Relaxed crystal structures

SrGe2 (P63/mmc), relaxed in r2SCAN+rVV10:
{"group": "P6_3/mmc", "cell": {"a": 4.007, "c": 11.255}, "sites": [["Sr", "2c", "1/3", "2/3", 0.25], ["Ge", "4f", "1/3", "2/3", 0.5474]]}

Sc2Te (P63/mmc), relaxed in r2SCAN+rVV10:
{"group": "P6_3/mmc", "cell": {"a": 3.742, "c": 12.822}, "sites": [["Te", "2c", "1/3", "2/3", 0.25], ["Sc", "4f", "1/3", "2/3", 0.5962]]}

ZrTe2 (P63/mmc), relaxed in r2SCAN+rVV10:
{"group": "P6_3/mmc", "cell": {"a": 3.927, "c": 14.167}, "sites": [["Zr", "2c", "1/3", "2/3", 0.25], ["Te", "4f", "1/3", "2/3", 0.6198]]}

CaSn2 (P63/mmc), relaxed in r2SCAN+rVV10:
{"group": "P6_3/mmc", "cell": {"a": 4.395, "c": 11.266}, "sites": [["Ca", "2c", "1/3", "2/3", 0.25], ["Sn", "4f", "1/3", "2/3", 0.5603]]}

Cs2Te (P63/mmc), relaxed in r2SCAN+rVV10:
{"group": "P6_3/mmc", "cell": {"a": 5.83, "c": 11.496}, "sites": [["Te", "2c", "1/3", "2/3", 0.25], ["Cs", "4f", "1/3", "2/3", 0.5911]]}

NbTe2 (C2/m), relaxed in r2SCAN+rVV10:
{"group": "C2/m", "cell": {"a": 19.455, "b": 3.677, "c": 9.443, "beta": 134.77}, "sites": [["Nb", "2a", 0, 0, 0], ["Nb", "4i", 0.638, 0, 0.9867], ["Te", "4i", 0.6483, 0, 0.2842], ["Te", "4i", 0.2956, 0, 0.2103], ["Te", "4i", 0.9958, 0, 0.2985]]}

NbTe2 (P63/mmc), relaxed in r2SCAN+rVV10:
{"group": "P6_3/mmc", "cell": {"a": 3.712, "c": 13.801}, "sites": [["Nb", "2b", 0, 0, 0.25], ["Te", "4f", "1/3", "2/3", 0.1185]]}
